Relaxed structures from a DFT study of C on Al's site in AlN (P63mc)

They can include metastable forms, forms that only their symmetry keeps from distorting, and reference structures, such as a clean host or a free molecule. Many lattices were held, and may come from another functional. Learned potentials proposed many of the starting structures, and made any amorphous part.

A supercell with the defect (35 Al, 1 C and 36 N atoms, charge +1), relaxed in r2SCAN:
72
Lattice="-7.7678 -2.6908 -4.9789 7.7678 2.6908 -4.9789 4.6607 -8.0725 4.9789" pbc="T T T"
N -1.536 -0.906 -8.056
N 1.588 -0.907 -8.041
Al 0.024 -1.792 -7.457
N -1.556 -4.479 -5.629
N 4.649 -4.506 -5.574
N 1.581 -4.449 -5.56
N -3.097 -1.808 -5.63
N 0.061 -1.787 -5.556
N 3.367 -1.647 -5.475
N 4.663 0.597 -5.475
Al 1.561 -6.277 -4.974
Al 4.647 -6.305 -4.977
Al -3.099 -3.588 -5.011
Al 0 -3.588 -4.98
Al 3.157 -3.57 -4.961
Al -1.543 -0.907 -4.986
Al 1.607 -0.856 -4.963
C 4.661 -0.898 -4.954
Al 6.227 1.731 -4.96
N 4.661 -0.898 -3.383
N -1.562 -6.253 -3.065
N 1.552 -6.277 -3.076
N 4.658 -6.287 -3.077
N 7.796 -6.292 -3.065
N -4.661 -6.248 -3.065
N -3.104 -3.588 -3.135
N -0.028 -3.598 -3.062
N 3.104 -3.594 -3.078
N 6.206 -3.601 -3.077
N -1.571 -0.92 -3.067
N 1.555 -0.889 -3.083
N 7.768 -0.889 -3.082
Al 3.107 -1.795 -2.561
Al 6.218 -1.799 -2.561
Al 4.665 0.9 -2.56
Al -3.115 -7.178 -2.495
Al -0.008 -7.161 -2.489
Al 3.103 -7.179 -2.484
Al 6.219 -7.174 -2.495
Al -4.606 -4.456 -2.475
Al -1.604 -4.458 -2.477
Al 1.538 -4.486 -2.487
Al 4.653 -4.498 -2.476
Al 7.774 -4.492 -2.487
Al -3.104 -1.853 -2.479
Al 0.002 -1.794 -2.493
Al 9.326 -1.782 -2.487
N 3.131 -1.782 -0.654
N -1.549 -9.865 -0.578
N 3.093 -7.18 -0.581
N 6.21 -7.167 -0.596
N -0.037 -7.135 -0.582
N 1.5 -4.471 -0.582
N 4.646 -4.485 -0.577
N 7.785 -4.521 -0.581
N 10.849 -4.543 -0.585
N 0.017 -1.788 -0.593
N -1.813 -4.34 -0.496
Al 0.009 -8.961 -0.008
Al -1.617 -6.267 0.018
Al 1.539 -6.268 0.01
Al 4.649 -6.282 0.007
Al 7.761 -6.329 0.017
Al -0.049 -3.551 0.016
Al 3.09 -3.57 -0.008
Al 6.213 -3.589 -0.008
Al 1.58 -0.897 -0.005
N 1.552 -6.269 1.91
N 4.653 -6.285 1.909
N 7.762 -6.274 1.902
Al 3.095 -7.19 2.49
Al 6.209 -7.171 2.504

A supercell with the defect (35 Al, 1 C and 36 N atoms, charge +1), relaxed in HSE06:
72
Lattice="-7.7678 -2.6908 -4.9789 7.7678 2.6908 -4.9789 4.6607 -8.0725 4.9789" pbc="T T T"
N -1.535 -0.906 -8.056
N 1.589 -0.907 -8.04
Al 0.025 -1.792 -7.457
N -1.556 -4.479 -5.631
N 4.648 -4.507 -5.574
N 1.582 -4.447 -5.559
N -3.097 -1.808 -5.632
N 0.063 -1.787 -5.555
N 3.378 -1.64 -5.471
N 4.663 0.584 -5.47
Al 1.562 -6.277 -4.974
Al 4.646 -6.306 -4.977
Al -3.099 -3.588 -5.012
Al 0 -3.588 -4.98
Al 3.158 -3.567 -4.961
Al -1.543 -0.908 -4.987
Al 1.611 -0.856 -4.964
C 4.661 -0.898 -4.956
Al 6.227 1.728 -4.96
N 4.662 -0.898 -3.396
N -1.562 -6.252 -3.064
N 1.553 -6.277 -3.075
N 4.658 -6.288 -3.077
N 7.797 -6.292 -3.064
N -4.661 -6.246 -3.064
N -3.104 -3.588 -3.137
N -0.029 -3.598 -3.06
N 3.104 -3.593 -3.078
N 6.206 -3.601 -3.077
N -1.571 -0.921 -3.065
N 1.555 -0.889 -3.084
N 7.767 -0.889 -3.082
Al 3.109 -1.794 -2.564
Al 6.217 -1.798 -2.564
Al 4.665 0.898 -2.563
Al -3.115 -7.178 -2.496
Al -0.008 -7.161 -2.489
Al 3.103 -7.18 -2.484
Al 6.219 -7.174 -2.496
Al -4.604 -4.455 -2.473
Al -1.606 -4.457 -2.475
Al 1.538 -4.486 -2.487
Al 4.653 -4.498 -2.475
Al 7.774 -4.492 -2.487
Al -3.104 -1.854 -2.477
Al 0.003 -1.794 -2.494
Al 9.325 -1.781 -2.487
N 3.132 -1.781 -0.656
N -1.549 -9.865 -0.577
N 3.092 -7.18 -0.58
N 6.21 -7.167 -0.596
N -0.038 -7.133 -0.582
N 1.498 -4.47 -0.581
N 4.645 -4.485 -0.576
N 7.786 -4.522 -0.58
N 10.848 -4.545 -0.584
N 0.017 -1.788 -0.594
N -1.825 -4.334 -0.491
Al 0.009 -8.961 -0.009
Al -1.619 -6.265 0.018
Al 1.538 -6.268 0.01
Al 4.649 -6.282 0.007
Al 7.762 -6.332 0.018
Al -0.052 -3.551 0.016
Al 3.089 -3.569 -0.008
Al 6.213 -3.588 -0.008
Al 1.581 -0.898 -0.005
N 1.552 -6.269 1.911
N 4.653 -6.286 1.909
N 7.763 -6.274 1.902
Al 3.095 -7.19 2.49
Al 6.209 -7.171 2.504

A supercell with the defect (35 Al, 1 C and 36 N atoms, charge +1), relaxed in PBEsol:
72
Lattice="-7.7678 -2.6908 -4.9789 7.7678 2.6908 -4.9789 4.6607 -8.0725 4.9789" pbc="T T T"
N -1.535 -0.907 -8.055
N 1.589 -0.908 -8.039
Al 0.024 -1.793 -7.457
N -1.557 -4.479 -5.631
N 4.648 -4.507 -5.576
N 1.582 -4.446 -5.559
N -3.096 -1.809 -5.632
N 0.064 -1.787 -5.554
N 3.38 -1.639 -5.47
N 4.663 0.582 -5.469
Al 1.562 -6.274 -4.975
Al 4.645 -6.306 -4.978
Al -3.099 -3.588 -5.009
Al -0.002 -3.589 -4.979
Al 3.157 -3.564 -4.963
Al -1.542 -0.909 -4.987
Al 1.614 -0.858 -4.966
C 4.661 -0.898 -4.955
Al 6.224 1.727 -4.962
N 4.662 -0.898 -3.398
N -1.562 -6.252 -3.064
N 1.553 -6.277 -3.075
N 4.658 -6.288 -3.077
N 7.798 -6.292 -3.064
N -4.662 -6.246 -3.064
N -3.104 -3.588 -3.134
N -0.029 -3.599 -3.06
N 3.104 -3.593 -3.077
N 6.205 -3.601 -3.076
N -1.572 -0.921 -3.065
N 1.556 -0.888 -3.084
N 7.766 -0.889 -3.082
Al 3.112 -1.792 -2.563
Al 6.213 -1.797 -2.564
Al 4.665 0.894 -2.563
Al -3.115 -7.179 -2.498
Al -0.007 -7.162 -2.49
Al 3.102 -7.181 -2.485
Al 6.219 -7.174 -2.498
Al -4.605 -4.456 -2.469
Al -1.605 -4.458 -2.471
Al 1.539 -4.486 -2.487
Al 4.652 -4.498 -2.476
Al 7.773 -4.491 -2.488
Al -3.104 -1.853 -2.473
Al 0.004 -1.794 -2.495
Al 9.324 -1.781 -2.488
N 3.132 -1.781 -0.656
N -1.548 -9.865 -0.576
N 3.093 -7.181 -0.58
N 6.211 -7.166 -0.598
N -0.038 -7.133 -0.581
N 1.497 -4.47 -0.581
N 4.644 -4.485 -0.574
N 7.786 -4.521 -0.58
N 10.847 -4.546 -0.585
N 0.018 -1.788 -0.594
N -1.826 -4.333 -0.49
Al 0.011 -8.96 -0.009
Al -1.618 -6.263 0.015
Al 1.539 -6.268 0.009
Al 4.65 -6.283 0.007
Al 7.766 -6.332 0.015
Al -0.055 -3.553 0.014
Al 3.088 -3.568 -0.008
Al 6.213 -3.588 -0.008
Al 1.581 -0.899 -0.004
N 1.552 -6.268 1.911
N 4.653 -6.286 1.909
N 7.763 -6.274 1.902
Al 3.095 -7.19 2.489
Al 6.209 -7.171 2.504

A supercell with the defect (35 Al, 1 C and 36 N atoms, charge +1), relaxed in RPBE:
72
Lattice="-7.7678 -2.6908 -4.9789 7.7678 2.6908 -4.9789 4.6607 -8.0725 4.9789" pbc="T T T"
N -1.535 -0.906 -8.055
N 1.589 -0.908 -8.039
Al 0.024 -1.793 -7.458
N -1.557 -4.48 -5.63
N 4.648 -4.507 -5.576
N 1.581 -4.446 -5.559
N -3.097 -1.808 -5.631
N 0.063 -1.788 -5.554
N 3.373 -1.644 -5.472
N 4.663 0.591 -5.472
Al 1.562 -6.274 -4.976
Al 4.645 -6.306 -4.978
Al -3.099 -3.588 -5.009
Al -0.002 -3.589 -4.979
Al 3.156 -3.565 -4.963
Al -1.542 -0.909 -4.987
Al 1.612 -0.858 -4.967
C 4.661 -0.898 -4.954
Al 6.224 1.729 -4.962
N 4.661 -0.898 -3.388
N -1.562 -6.252 -3.064
N 1.553 -6.277 -3.076
N 4.658 -6.287 -3.077
N 7.798 -6.291 -3.064
N -4.663 -6.247 -3.064
N -3.105 -3.588 -3.134
N -0.029 -3.599 -3.06
N 3.103 -3.593 -3.077
N 6.205 -3.601 -3.076
N -1.571 -0.92 -3.066
N 1.555 -0.889 -3.083
N 7.766 -0.889 -3.082
Al 3.111 -1.793 -2.562
Al 6.214 -1.797 -2.562
Al 4.665 0.895 -2.561
Al -3.115 -7.179 -2.498
Al -0.007 -7.162 -2.49
Al 3.102 -7.18 -2.485
Al 6.219 -7.174 -2.498
Al -4.606 -4.457 -2.471
Al -1.604 -4.459 -2.472
Al 1.539 -4.486 -2.488
Al 4.652 -4.498 -2.476
Al 7.773 -4.491 -2.488
Al -3.104 -1.852 -2.475
Al 0.003 -1.794 -2.495
Al 9.324 -1.781 -2.488
N 3.132 -1.781 -0.656
N -1.548 -9.865 -0.575
N 3.093 -7.181 -0.58
N 6.211 -7.166 -0.598
N -0.037 -7.133 -0.581
N 1.498 -4.47 -0.581
N 4.645 -4.485 -0.574
N 7.786 -4.521 -0.58
N 10.847 -4.545 -0.585
N 0.018 -1.788 -0.594
N -1.819 -4.338 -0.493
Al 0.011 -8.96 -0.009
Al -1.617 -6.264 0.015
Al 1.54 -6.268 0.009
Al 4.65 -6.283 0.006
Al 7.766 -6.33 0.015
Al -0.053 -3.554 0.013
Al 3.088 -3.569 -0.008
Al 6.213 -3.588 -0.008
Al 1.581 -0.898 -0.004
N 1.552 -6.268 1.911
N 4.653 -6.286 1.909
N 7.763 -6.274 1.903
Al 3.095 -7.19 2.489
Al 6.21 -7.171 2.504
